Relaxed structures: Fd-3m YIr2(111) on Fm-3m Cu(111)

3 cells of YIr2(111) on 13 of Cu(111), with [1-21] along [3-41]; the film is strained by −1.1% and −1.1% in the plane and +1.1% along its normal. The learned potential PET-MAD placed the film on the substrate, for up to three pairs of terminations. DFT then relaxed up to 6 Å on each side of the interface, with the rest of the substrate held and the rest of the film rigid, and the same atoms of each slab alone.

The interface (78 Cu, 36 Ir and 18 Y atoms), relaxed in r2SCAN+rVV10:
132
Lattice="-2.5239 8.7432 0 -6.3098 -6.5574 0 0 0 38.4" pbc="T T F"
Cu -6.309 -3.648 6.965
Cu -3.785 -3.648 6.965
Cu -7.571 -1.462 6.965
Cu -5.047 -1.462 6.965
Cu -2.523 -1.462 6.965
Cu -6.309 0.724 6.965
Cu -3.785 0.724 6.965
Cu -1.261 0.724 6.965
Cu -7.571 2.909 6.965
Cu -5.047 2.909 6.965
Cu -2.523 2.909 6.965
Cu -3.785 5.095 6.965
Cu -2.523 7.281 6.965
Cu -6.31 -5.106 8.992
Cu -5.048 -2.92 8.992
Cu -6.31 -0.734 8.992
Cu -3.786 -0.734 8.992
Cu -1.262 -0.734 8.992
Cu -7.572 1.452 8.992
Cu -5.048 1.452 8.992
Cu -2.524 1.452 8.992
Cu -6.31 3.638 8.992
Cu -3.786 3.638 8.992
Cu -1.262 3.638 8.992
Cu -5.048 5.823 8.992
Cu -2.524 5.823 8.992
Cu -5.043 -4.369 11.025
Cu -6.305 -2.184 11.025
Cu -3.781 -2.184 11.025
Cu -7.567 0.002 11.025
Cu -5.043 0.002 11.025
Cu -2.519 0.002 11.025
Cu -8.829 2.188 11.025
Cu -6.305 2.188 11.025
Cu -3.781 2.188 11.025
Cu -1.257 2.188 11.025
Cu -5.043 4.374 11.025
Cu -2.519 4.374 11.025
Cu -3.781 6.559 11.025
Cu -6.317 -3.636 13.092
Cu -3.779 -3.642 13.07
Cu -5.048 -1.452 13.06
Cu -7.576 -1.444 13.078
Cu -2.534 -1.445 13.082
Cu -6.324 0.743 13.057
Cu -3.785 0.748 13.06
Cu -1.265 0.742 13.092
Cu -7.579 2.928 13.087
Cu -5.052 2.927 13.08
Cu -2.523 2.941 13.07
Cu -3.791 5.112 13.058
Cu -2.546 7.295 13.07
Cu -4.994 -2.915 15.096
Cu -6.285 -0.706 15.079
Cu -3.807 -0.664 15.097
Cu -1.3 -0.698 15.14
Cu -7.64 1.452 15.094
Cu -5.079 1.464 15.089
Cu -2.535 1.554 15.104
Cu -6.307 3.647 15.136
Cu -3.796 3.702 15.119
Cu -1.25 3.696 15.138
Cu -5.031 5.846 15.118
Cu -2.555 5.838 15.117
Cu -6.317 -5.074 15.171
Cu -6.095 -2.191 17.085
Cu -3.629 -2.026 17.107
Cu -7.534 -0.152 17.087
Cu -2.575 0.233 17.098
Cu -6.457 2.069 17.082
Cu -3.964 2.285 17.106
Cu -4.985 -4.425 17.245
Cu -1.194 2.313 17.24
Cu -3.725 6.571 17.244
Cu -5.045 0.039 17.282
Cu -0.105 0.025 17.256
Cu -2.54 4.356 17.252
Cu -5.061 4.452 17.251
Ir -7.204 -2.215 19.241
Ir -2.02 -0.798 19.235
Ir -5.816 2.984 19.236
Y -7.934 0.746 19.65
Y -2.899 2.15 19.645
Y -4.199 -2.912 19.655
Ir -6.707 -3.662 21.34
Ir -3.576 -0.368 21.302
Ir -1.014 0.358 21.349
Ir -5.428 1.444 21.325
Ir -7.362 3.288 21.303
Ir -2.326 4.756 21.347
Ir -6.087 -1.088 21.362
Ir -4.803 4.009 21.41
Ir -4.19 6.53 21.383
Y -4.189 -2.92 22.95
Y -7.961 0.73 22.946
Y -2.911 2.173 22.943
Ir -5.015 -0.01 23.547
Ir -6.275 -5.108 23.557
Ir -3.756 5.094 23.58
Y -7.123 -2.191 24.04
Y -2.072 -0.734 24.039
Y -5.856 2.905 24.04
Ir -5.221 -4.016 25.727
Ir -4.586 -1.464 25.72
Ir -6.482 0.361 25.73
Ir -3.959 1.084 25.727
Ir -1.434 1.819 25.73
Ir -8.372 2.179 25.72
Ir -3.324 3.636 25.72
Ir -5.22 5.462 25.73
Ir -2.697 6.184 25.727
Y -7.11 -2.191 27.336
Y -2.062 -0.734 27.336
Y -5.848 2.909 27.336
Ir -4.168 -2.922 27.938
Ir -7.954 0.72 27.938
Ir -2.906 2.178 27.938
Y -6.27 -5.109 28.353
Y -5.008 -0.009 28.353
Y -3.746 5.091 28.353
Ir -5.665 -2.56 30.087
Ir -3.094 -1.813 30.082
Ir -7.515 -0.768 30.075
Ir -2.467 0.69 30.075
Ir -6.88 1.83 30.082
Ir -4.403 2.54 30.087
Ir -1.832 3.287 30.082
Ir -6.253 4.332 30.075
Ir -3.141 7.641 30.087
Y -6.26 -5.118 31.513
Y -4.998 -0.018 31.513
Y -3.736 5.083 31.513

The strained slab of Fd-3m YIr2(111) alone (36 Ir and 18 Y atoms), relaxed in r2SCAN+rVV10:
54
Lattice="-2.5239 8.7432 0 -6.3098 -6.5574 0 0 0 25.6" pbc="T T F"
Ir -7.15 -2.192 6.674
Ir -2.102 -0.735 6.674
Ir -5.888 2.908 6.674
Y -4.175 -2.924 7.076
Y -7.961 0.719 7.076
Y -2.912 2.176 7.076
Ir -3.588 -0.364 8.73
Ir -7.374 3.279 8.73
Ir -2.326 4.736 8.73
Ir -6.72 -3.649 8.783
Ir -6.097 -1.109 8.808
Ir -1.049 0.349 8.808
Ir -5.458 1.451 8.783
Ir -4.835 3.992 8.808
Ir -4.196 6.551 8.783
Y -4.194 -2.923 10.388
Y -7.98 0.72 10.388
Y -2.932 2.177 10.388
Ir -6.292 -5.109 10.953
Ir -5.03 -0.009 10.953
Ir -3.768 5.091 10.953
Y -7.132 -2.195 11.471
Y -2.084 -0.738 11.471
Y -5.87 2.905 11.471
Ir -5.232 -4.018 13.14
Ir -4.596 -1.467 13.133
Ir -6.492 0.359 13.143
Ir -3.97 1.082 13.14
Ir -1.445 1.816 13.143
Ir -8.382 2.176 13.133
Ir -3.334 3.634 13.133
Ir -5.23 5.459 13.143
Ir -2.708 6.182 13.14
Y -7.12 -2.194 14.749
Y -2.072 -0.737 14.749
Y -5.858 2.906 14.749
Ir -4.178 -2.925 15.351
Ir -7.964 0.718 15.351
Ir -2.916 2.175 15.351
Y -6.28 -5.111 15.766
Y -5.018 -0.011 15.766
Y -3.756 5.089 15.766
Ir -5.675 -2.562 17.5
Ir -3.104 -1.816 17.495
Ir -7.526 -0.77 17.488
Ir -2.478 0.687 17.488
Ir -6.89 1.827 17.495
Ir -4.413 2.538 17.5
Ir -1.842 3.285 17.495
Ir -6.264 4.33 17.488
Ir -3.151 7.638 17.5
Y -6.27 -5.12 18.926
Y -5.008 -0.02 18.926
Y -3.746 5.08 18.926

The interface (78 Cu, 36 Ir and 18 Y atoms), relaxed in r2SCAN+rVV10:
132
Lattice="-2.5239 8.7432 0 -6.3098 -6.5574 0 0 0 38.4" pbc="T T F"
Cu -6.309 -3.648 7.447
Cu -3.785 -3.648 7.447
Cu -7.571 -1.462 7.447
Cu -5.047 -1.462 7.447
Cu -2.523 -1.462 7.447
Cu -6.309 0.724 7.447
Cu -3.785 0.724 7.447
Cu -1.261 0.724 7.447
Cu -7.571 2.909 7.447
Cu -5.047 2.909 7.447
Cu -2.523 2.909 7.447
Cu -3.785 5.095 7.447
Cu -2.523 7.281 7.447
Cu -6.31 -5.106 9.475
Cu -5.048 -2.92 9.475
Cu -6.31 -0.734 9.475
Cu -3.786 -0.734 9.475
Cu -1.262 -0.734 9.475
Cu -7.572 1.452 9.475
Cu -5.048 1.452 9.475
Cu -2.524 1.452 9.475
Cu -6.31 3.638 9.475
Cu -3.786 3.638 9.475
Cu -1.262 3.638 9.475
Cu -5.048 5.823 9.475
Cu -2.524 5.823 9.475
Cu -5.043 -4.369 11.508
Cu -6.305 -2.184 11.508
Cu -3.781 -2.184 11.508
Cu -7.567 0.002 11.508
Cu -5.043 0.002 11.508
Cu -2.519 0.002 11.508
Cu -8.829 2.188 11.508
Cu -6.305 2.188 11.508
Cu -3.781 2.188 11.508
Cu -1.257 2.188 11.508
Cu -5.043 4.374 11.508
Cu -2.519 4.374 11.508
Cu -3.781 6.559 11.508
Cu -6.314 -3.628 13.545
Cu -7.58 -1.421 13.532
Cu -3.809 0.724 13.537
Cu -1.269 0.732 13.546
Cu -7.555 2.919 13.537
Cu -2.531 2.926 13.545
Cu -3.789 -3.619 13.575
Cu -5.059 -1.452 13.58
Cu -2.516 -1.452 13.575
Cu -6.314 0.741 13.551
Cu -5.051 2.926 13.578
Cu -3.802 5.106 13.574
Cu -2.53 7.305 13.58
Cu -6.248 -5.1 15.525
Cu -2.587 1.427 15.534
Cu -1.287 3.754 15.522
Cu -6.325 -0.686 15.617
Cu -3.767 -0.722 15.598
Cu -1.248 -0.678 15.649
Cu -7.564 1.488 15.616
Cu -5.064 1.479 15.614
Cu -3.779 3.64 15.637
Cu -6.321 3.701 15.611
Cu -2.563 5.841 15.605
Cu -5.091 -2.885 15.652
Cu -5.061 5.855 15.677
Cu -1.258 2.234 17.262
Cu -7.655 0.032 17.621
Cu -5.004 -0.014 17.612
Cu -6.279 2.278 17.645
Cu -6.449 -2.117 17.746
Cu -3.86 -2.109 17.686
Cu -3.733 2.08 17.734
Cu -5.037 4.311 17.666
Cu -3.728 6.63 17.676
Cu -6.217 -6.41 17.753
Cu -5.057 -4.228 17.848
Cu -2.425 -0.006 17.841
Cu -2.609 4.341 17.853
Y -1.269 2.178 19.784
Y -6.317 0.7 19.876
Y -5.053 5.817 19.912
Ir -5.392 -2.224 20.033
Ir -4.246 2.978 20.022
Ir -2.99 7.929 20.021
Y -3.384 -0.017 20.764
Y -7.164 3.615 20.762
Y -2.122 5.086 20.78
Ir -6.515 -3.288 22.291
Ir -5.894 -0.776 22.303
Ir -0.862 0.69 22.271
Ir -7.816 1.071 22.298
Ir -5.257 1.824 22.299
Ir -2.755 2.543 22.266
Ir -4.024 -2.573 22.376
Ir -4.638 4.329 22.378
Ir -4.002 6.928 22.379
Y -3.384 -0.005 24.028
Y -7.178 3.614 24.028
Y -2.11 5.075 24.032
Ir -6.322 0.71 24.473
Ir -1.28 2.164 24.462
Ir -5.057 5.809 24.503
Y -5.482 -2.208 25.066
Y -4.22 2.893 25.066
Y -2.958 7.993 25.066
Ir -6.122 -4.756 26.711
Ir -2.951 -1.491 26.722
Ir -7.361 -0.373 26.72
Ir -4.86 0.344 26.711
Ir -2.313 1.084 26.72
Ir -6.737 2.152 26.722
Ir -1.689 3.609 26.722
Ir -6.099 4.727 26.72
Ir -3.598 5.444 26.711
Y -5.48 -2.208 28.355
Y -4.218 2.892 28.355
Y -2.956 7.992 28.355
Ir -3.375 -0.019 28.839
Ir -7.161 3.624 28.839
Ir -2.113 5.081 28.839
Y -6.321 0.707 29.662
Y -1.273 2.165 29.662
Y -5.059 5.808 29.662
Ir -5.065 -3.652 30.983
Ir -6.934 -1.849 30.976
Ir -4.436 -1.123 30.975
Ir -1.886 -0.392 30.976
Ir -3.803 1.448 30.983
Ir -8.222 2.52 30.975
Ir -5.672 3.251 30.976
Ir -3.174 3.978 30.975
Ir -2.541 6.549 30.983

The strained slab of Fd-3m YIr2(111) alone (36 Ir and 18 Y atoms), relaxed in r2SCAN+rVV10:
54
Lattice="-2.5239 8.7432 0 -6.3098 -6.5574 0 0 0 25.6" pbc="T T F"
Y -6.318 0.701 7.076
Y -1.27 2.159 7.076
Y -5.056 5.802 7.076
Ir -5.478 -2.213 7.608
Ir -4.216 2.888 7.608
Ir -2.954 7.988 7.608
Y -3.377 -0.026 8.323
Y -7.163 3.617 8.323
Y -2.115 5.074 8.323
Ir -6.524 -3.292 9.813
Ir -4.023 -2.573 9.824
Ir -5.9 -0.771 9.815
Ir -0.852 0.687 9.815
Ir -7.809 1.07 9.824
Ir -5.262 1.808 9.813
Ir -2.761 2.527 9.824
Ir -4.638 4.33 9.815
Ir -4 6.908 9.813
Y -3.378 -0.027 11.54
Y -7.164 3.616 11.54
Y -2.116 5.073 11.54
Ir -6.319 0.702 11.971
Ir -1.271 2.159 11.971
Ir -5.057 5.802 11.971
Y -5.48 -2.214 12.566
Y -4.218 2.886 12.566
Y -2.956 7.987 12.566
Ir -6.12 -4.762 14.211
Ir -2.949 -1.497 14.222
Ir -7.359 -0.379 14.219
Ir -4.858 0.338 14.211
Ir -2.311 1.078 14.219
Ir -6.735 2.146 14.222
Ir -1.687 3.603 14.222
Ir -6.097 4.721 14.219
Ir -3.596 5.438 14.211
Y -5.478 -2.214 15.854
Y -4.216 2.886 15.854
Y -2.954 7.986 15.854
Ir -3.373 -0.025 16.339
Ir -7.159 3.618 16.339
Ir -2.111 5.075 16.339
Y -6.319 0.701 17.162
Y -1.271 2.158 17.162
Y -5.057 5.801 17.162
Ir -5.063 -3.658 18.483
Ir -6.932 -1.856 18.476
Ir -4.434 -1.129 18.475
Ir -1.884 -0.398 18.476
Ir -3.801 1.442 18.483
Ir -8.22 2.514 18.475
Ir -5.67 3.245 18.476
Ir -3.172 3.971 18.475
Ir -2.539 6.542 18.483

The interface (78 Cu, 36 Ir and 18 Y atoms), relaxed in r2SCAN+rVV10:
132
Lattice="-2.5239 8.7432 0 -6.3098 -6.5574 0 0 0 38.4" pbc="T T F"
Cu -6.309 -3.648 6.907
Cu -3.785 -3.648 6.907
Cu -7.571 -1.462 6.907
Cu -5.047 -1.462 6.907
Cu -2.523 -1.462 6.907
Cu -6.309 0.724 6.907
Cu -3.785 0.724 6.907
Cu -1.261 0.724 6.907
Cu -7.571 2.909 6.907
Cu -5.047 2.909 6.907
Cu -2.523 2.909 6.907
Cu -3.785 5.095 6.907
Cu -2.523 7.281 6.907
Cu -6.31 -5.106 8.934
Cu -5.048 -2.92 8.934
Cu -6.31 -0.734 8.934
Cu -3.786 -0.734 8.934
Cu -1.262 -0.734 8.934
Cu -7.572 1.452 8.934
Cu -5.048 1.452 8.934
Cu -2.524 1.452 8.934
Cu -6.31 3.638 8.934
Cu -3.786 3.638 8.934
Cu -1.262 3.638 8.934
Cu -5.048 5.823 8.934
Cu -2.524 5.823 8.934
Cu -5.043 -4.369 10.967
Cu -6.305 -2.184 10.967
Cu -3.781 -2.184 10.967
Cu -7.567 0.002 10.967
Cu -5.043 0.002 10.967
Cu -2.519 0.002 10.967
Cu -8.829 2.188 10.967
Cu -6.305 2.188 10.967
Cu -3.781 2.188 10.967
Cu -1.257 2.188 10.967
Cu -5.043 4.374 10.967
Cu -2.519 4.374 10.967
Cu -3.781 6.559 10.967
Cu -6.317 -3.635 13.018
Cu -3.784 -3.632 13.007
Cu -7.58 -1.439 13.013
Cu -5.066 -1.447 13.011
Cu -2.535 -1.444 13.015
Cu -3.781 0.736 13.013
Cu -1.264 0.746 13.017
Cu -6.315 0.755 13.009
Cu -7.582 2.933 13.02
Cu -5.053 2.927 13.018
Cu -2.532 2.937 13.005
Cu -3.794 5.117 13.035
Cu -2.536 7.298 13.008
Cu -5.029 -2.905 15.035
Cu -1.277 -0.688 15.04
Cu -6.329 -0.635 15.037
Cu -7.616 1.479 15.046
Cu -5.004 1.458 15.045
Cu -2.531 1.533 15.039
Cu -6.328 3.672 15.048
Cu -1.267 3.679 15.044
Cu -6.324 -5.068 15.091
Cu -3.854 -0.728 15.052
Cu -3.807 3.663 15.072
Cu -5.07 5.882 15.078
Cu -2.525 5.866 15.063
Cu -6.223 -2.073 16.924
Cu -2.615 0.07 16.922
Cu -6.272 2.127 16.931
Cu -5.033 4.438 17.076
Cu -2.531 4.404 17.067
Cu -3.756 6.59 17.076
Cu -6.274 -6.517 17.165
Cu -5.046 -4.311 17.165
Cu -3.792 -2.1 17.243
Cu -7.514 0.034 17.224
Cu -3.801 2.196 17.245
Cu -1.264 2.211 17.162
Cu -5.041 0.047 18.421
Y -7.173 -2.211 19.383
Y -2.005 -0.645 19.383
Y -5.934 3.024 19.391
Ir -4.595 -1.393 20.765
Ir -6.517 0.402 20.788
Ir -3.998 1.145 20.799
Ir -5.291 -3.951 20.916
Ir -1.45 1.859 20.919
Ir -8.398 2.274 20.91
Ir -3.397 3.717 20.898
Ir -5.225 5.541 20.89
Ir -2.724 6.214 20.889
Y -7.142 -2.125 22.525
Y -2.098 -0.672 22.525
Y -5.885 2.968 22.527
Ir -4.202 -2.831 22.99
Ir -7.968 0.776 22.992
Ir -2.961 2.231 22.995
Y -5.042 0.057 23.542
Y -6.304 -5.04 23.605
Y -3.78 5.159 23.593
Ir -5.677 -2.487 25.19
Ir -3.154 -1.764 25.188
Ir -7.567 -0.67 25.181
Ir -2.519 0.788 25.181
Ir -6.94 1.879 25.188
Ir -4.415 2.613 25.19
Ir -1.892 3.336 25.188
Ir -6.305 4.431 25.181
Ir -3.153 7.714 25.19
Y -6.303 -5.039 26.86
Y -5.041 0.061 26.86
Y -3.779 5.162 26.86
Ir -7.147 -2.127 27.372
Ir -2.1 -0.67 27.372
Ir -5.886 2.973 27.372
Y -4.201 -2.853 27.94
Y -7.987 0.79 27.94
Y -2.939 2.247 27.94
Ir -6.726 -3.577 29.573
Ir -6.099 -1.041 29.567
Ir -3.562 -0.304 29.578
Ir -1.051 0.416 29.567
Ir -5.464 1.523 29.573
Ir -7.348 3.339 29.578
Ir -4.837 4.059 29.567
Ir -2.3 4.796 29.578
Ir -4.202 6.623 29.573
Y -4.195 -2.856 31.251
Y -7.981 0.787 31.251
Y -2.933 2.244 31.251
Ir -6.307 -5.049 31.649
Ir -5.045 0.051 31.649
Ir -3.783 5.151 31.649

The strained slab of Fd-3m YIr2(111) alone (36 Ir and 18 Y atoms), relaxed in r2SCAN+rVV10:
54
Lattice="-2.5239 8.7432 0 -6.3098 -6.5574 0 0 0 25.6" pbc="T T F"
Y -7.111 -2.13 6.697
Y -2.063 -0.673 6.697
Y -5.849 2.97 6.697
Ir -5.269 -3.97 8.134
Ir -4.624 -1.365 8.131
Ir -6.5 0.424 8.123
Ir -4.007 1.131 8.134
Ir -1.452 1.881 8.123
Ir -8.41 2.278 8.131
Ir -3.362 3.735 8.131
Ir -5.238 5.524 8.123
Ir -2.745 6.231 8.134
Y -7.14 -2.123 9.829
Y -2.092 -0.666 9.829
Y -5.878 2.977 9.829
Ir -4.2 -2.851 10.25
Ir -7.986 0.792 10.25
Ir -2.938 2.25 10.25
Y -6.305 -5.035 10.876
Y -5.043 0.065 10.876
Y -3.781 5.166 10.876
Ir -5.678 -2.481 12.465
Ir -3.155 -1.758 12.463
Ir -7.568 -0.663 12.456
Ir -2.52 0.794 12.456
Ir -6.941 1.885 12.463
Ir -4.416 2.619 12.465
Ir -1.893 3.342 12.463
Ir -6.306 4.437 12.456
Ir -3.154 7.72 12.465
Y -6.304 -5.033 14.135
Y -5.042 0.068 14.135
Y -3.78 5.168 14.135
Ir -7.149 -2.121 14.647
Ir -2.101 -0.664 14.647
Ir -5.887 2.979 14.647
Y -4.203 -2.847 15.215
Y -7.989 0.796 15.215
Y -2.941 2.253 15.215
Ir -6.728 -3.571 16.847
Ir -6.1 -1.035 16.841
Ir -1.052 0.423 16.841
Ir -5.466 1.529 16.847
Ir -4.838 4.066 16.841
Ir -4.204 6.629 16.847
Ir -3.564 -0.298 16.853
Ir -7.349 3.345 16.853
Ir -2.302 4.802 16.853
Y -4.196 -2.85 18.526
Y -7.982 0.793 18.526
Y -2.934 2.25 18.526
Ir -6.308 -5.043 18.924
Ir -5.046 0.057 18.924
Ir -3.784 5.157 18.924
